Relaxed structures: I41/amd Sn(110) on Pm-3m Ni3Si(111)

6 cells of Sn(110) on 4 of Ni3Si(111), with [1-10] along [1-21]; the film is strained by +2.6% and +2.4% in the plane and −1.6% along its normal. The learned potential PET-MAD placed the film on the substrate, for up to three pairs of terminations. DFT then relaxed up to 6 Å on each side of the interface, with the rest of the substrate held and the rest of the film rigid, and the same atoms of each slab alone.

The interface (Ni72Si24Sn36), relaxed in r2SCAN+rVV10:
132
Lattice="0 8.4701 0 -9.7804 0 0 0 0 35.84" pbc="T T F"
Ni -9.778 1.432 6.82
Si -7.336 1.417 6.829
Ni -4.888 1.432 6.82
Si -2.446 1.417 6.829
Ni -8.565 3.525 6.819
Ni -6.093 3.525 6.825
Ni -3.675 3.525 6.819
Ni -1.203 3.525 6.825
Ni -7.333 5.667 6.82
Si -4.891 5.652 6.829
Ni -2.443 5.667 6.82
Si -0.001 5.652 6.829
Ni -8.538 7.76 6.825
Ni -6.12 7.761 6.819
Ni -3.648 7.76 6.825
Ni -1.23 7.761 6.819
Ni -8.565 0.71 8.804
Ni -6.117 0.707 8.799
Ni -3.675 0.71 8.804
Ni -1.227 0.707 8.799
Si -9.777 2.826 8.765
Ni -7.336 2.828 8.803
Si -4.886 2.826 8.765
Ni -2.446 2.828 8.803
Ni -8.562 4.942 8.799
Ni -6.12 4.945 8.804
Ni -3.672 4.942 8.799
Ni -1.229 4.945 8.804
Si -7.331 7.061 8.765
Ni -4.891 7.063 8.803
Si -2.441 7.061 8.765
Ni -0.001 7.063 8.803
Si -9.779 0.002 10.785
Ni -7.338 -0.001 10.775
Si -4.889 0.002 10.785
Ni -2.447 -0.001 10.775
Ni -8.56 2.121 10.777
Ni -6.112 2.117 10.775
Ni -3.67 2.121 10.777
Ni -1.222 2.117 10.775
Si -7.334 4.237 10.785
Ni -4.892 4.234 10.775
Si -2.444 4.237 10.785
Ni -0.002 4.234 10.775
Ni -8.557 6.352 10.775
Ni -6.115 6.356 10.777
Ni -3.667 6.352 10.775
Ni -1.225 6.356 10.777
Si -7.334 1.414 12.744
Si -2.451 1.413 12.722
Si -9.779 5.647 12.721
Si -4.895 5.648 12.747
Ni -9.769 1.42 12.786
Ni -4.9 1.421 12.785
Ni -8.554 3.526 12.778
Ni -6.117 3.531 12.798
Ni -3.681 3.544 12.779
Ni -1.218 3.528 12.756
Ni -7.326 5.656 12.793
Ni -2.45 5.654 12.781
Ni -8.55 7.775 12.781
Ni -6.117 7.769 12.794
Ni -3.682 7.75 12.78
Ni -1.235 7.773 12.761
Ni -3.659 0.697 14.731
Ni -1.238 0.708 14.732
Ni -2.438 2.813 14.71
Ni -8.569 4.936 14.744
Ni -1.205 4.93 14.727
Ni -0.017 7.045 14.708
Ni -8.552 0.707 14.797
Ni -6.125 0.711 14.789
Si -9.773 2.824 14.804
Ni -7.342 2.804 14.789
Si -4.886 2.846 14.807
Ni -6.101 4.939 14.804
Ni -3.672 4.959 14.786
Ni -4.907 7.043 14.795
Si -7.333 7.072 14.814
Si -2.456 7.058 14.798
Si -2.427 4.228 16.621
Si -0.024 8.459 16.624
Si -4.873 0.014 16.652
Ni -3.63 2.105 16.706
Ni -1.231 2.103 16.739
Si -7.35 4.241 16.655
Ni -1.222 6.318 16.728
Ni -8.611 6.35 16.707
Ni -6.068 2.136 16.83
Ni -0.009 4.224 16.799
Ni -2.433 8.467 16.779
Ni -7.337 0.019 16.907
Ni -8.54 2.133 16.88
Ni -4.853 4.258 16.914
Ni -6.158 6.345 16.874
Ni -3.691 6.391 16.871
Sn -2.092 7.004 18.932
Sn -4.231 2.69 19.016
Sn -0.32 2.693 18.963
Sn -7.899 6.871 18.969
Sn -7.174 1.678 19.053
Sn -4.969 5.912 19.11
Sn -4.524 0.182 20.842
Sn -1.206 0.511 20.911
Sn -2.68 4.635 20.889
Sn -9.293 4.76 20.901
Sn -6.342 4.145 21.106
Sn -7.841 0.119 21.445
Sn -2.058 2.448 23.021
Sn -3.527 6.667 23.015
Sn -0.398 6.749 22.998
Sn -5.136 2.301 23.056
Sn -8.675 2.546 23.078
Sn -6.594 6.516 23.117
Sn -9.321 0.31 25.074
Sn -6.061 0.31 25.074
Sn -2.801 0.31 25.074
Sn -7.691 4.546 25.074
Sn -4.431 4.546 25.074
Sn -1.171 4.546 25.074
Sn -6.871 2.43 27.155
Sn -3.611 2.43 27.155
Sn -0.351 2.43 27.155
Sn -8.501 6.665 27.155
Sn -5.241 6.665 27.155
Sn -1.981 6.665 27.155
Sn -7.665 0.301 29.087
Sn -4.405 0.301 29.087
Sn -1.145 0.301 29.087
Sn -9.295 4.536 29.087
Sn -6.035 4.536 29.087
Sn -2.775 4.536 29.087

The strained slab of I41/amd Sn(110) alone (Sn36), relaxed in r2SCAN+rVV10:
36
Lattice="0 8.4701 0 -9.7804 0 0 0 0 23.04" pbc="T T F"
Sn -7.659 2.934 6.497
Sn -4.395 2.933 6.497
Sn -1.138 2.93 6.501
Sn -9.29 7.168 6.499
Sn -6.027 7.169 6.498
Sn -2.767 7.166 6.5
Sn -7.666 0.616 8.377
Sn -4.405 0.616 8.377
Sn -1.146 0.613 8.381
Sn -9.294 4.85 8.379
Sn -2.773 4.849 8.381
Sn -6.033 4.85 8.377
Sn -9.133 2.659 10.505
Sn -5.873 2.659 10.504
Sn -2.613 2.661 10.506
Sn -7.505 6.895 10.503
Sn -4.246 6.896 10.505
Sn -0.984 6.896 10.507
Sn -9.367 0.347 12.51
Sn -6.107 0.347 12.51
Sn -2.847 0.347 12.51
Sn -7.737 4.583 12.51
Sn -4.477 4.583 12.51
Sn -1.217 4.583 12.51
Sn -6.917 2.467 14.591
Sn -3.657 2.467 14.591
Sn -0.397 2.467 14.591
Sn -8.547 6.702 14.591
Sn -5.287 6.702 14.591
Sn -2.027 6.702 14.591
Sn -7.712 0.338 16.523
Sn -4.452 0.338 16.523
Sn -1.191 0.338 16.523
Sn -9.342 4.573 16.523
Sn -6.082 4.573 16.523
Sn -2.821 4.573 16.523
